Relaxed structures from a DFT study of the aqueous oxidation of the Si-Si bond of SiH2(OH)-SiH2OH (a cluster model of silicon) by HO2⁻; 3 further explicit waters, multistep oxidation

They can include metastable forms and fragments. Learned potentials proposed many of the starting structures.

The reactants' complex (13 H, 7 O and 2 Si atoms, charge -1, singlet), relaxed in B3LYP-D4 in a continuum of water:
22
pbc="F F F"
O -0.043 -0.29 1.063
Si -0.92 0.975 1.58
Si -1.372 2.421 -0.229
O 0.022 2.743 -1.086
O 2.174 0.077 -0.187
O 1.787 0.704 -1.429
O 0.671 -1.337 -2.722
O 0.739 -2.198 2.737
O -1.112 -1.839 -0.766
H 1.284 -0.039 0.311
H -2.221 0.555 2.193
H -0.211 1.751 2.649
H -1.907 3.749 0.184
H -2.397 1.822 -1.139
H 0.656 1.991 -1.208
H 1.407 -0.058 -1.961
H 0.007 -1.612 -2.033
H 1.283 -2.085 -2.8
H 0.452 -1.46 2.124
H 1.537 -1.861 3.17
H -0.722 -1.267 -0.032
H -1.114 -2.742 -0.417

The products' complex (13 H, 7 O and 2 Si atoms, charge -1, singlet), relaxed in B3LYP-D4 in a continuum of water:
22
pbc="F F F"
O -0.613 -0.403 -1.01
Si 0.75 -0.31 -1.842
Si 2.586 0.897 0.391
O 2.312 0.178 1.838
O 2.071 -0.005 -0.875
O -1.305 1.537 0.66
O -0.782 -2.207 0.907
O -3.019 -0.566 -2.14
O -0.23 -0.108 2.61
H -1.036 0.844 -0.017
H 1.087 -1.581 -2.541
H 0.713 0.788 -2.853
H 4.053 1.041 0.281
H 1.911 2.219 0.334
H 1.368 0.075 2.157
H -0.738 2.3 0.477
H -1.693 -2.536 0.918
H -0.743 -1.558 0.137
H -2.109 -0.492 -1.732
H -3.472 0.248 -1.878
H -0.651 0.582 2.042
H -0.461 -0.943 2.135

An intermediate (13 H, 7 O and 2 Si atoms, charge -1, singlet), relaxed in B3LYP-D4 in a continuum of water:
22
pbc="F F F"
O -3.188 1.193 0.642
Si -1.748 0.491 -0.13
Si -0.232 1.816 1.091
O 1.36 1.691 0.565
O -0.257 -0.533 -0.883
O 0.644 0.267 -1.698
O -1.136 -2.369 -2.662
O 1.254 -2.083 0.666
O 2.814 -0.195 1.811
H -3.356 2.116 0.402
H -2.072 0.918 -1.525
H -2.108 -0.875 0.353
H -0.271 1.463 2.544
H -0.583 3.266 1.011
H 1.945 1.045 1.049
H 1.101 0.813 -1.014
H -1.775 -1.902 -3.22
H -0.825 -1.685 -2.013
H 0.685 -1.519 0.066
H 1.7 -2.711 0.078
H 2.33 -0.959 1.398
H 3.718 -0.248 1.468
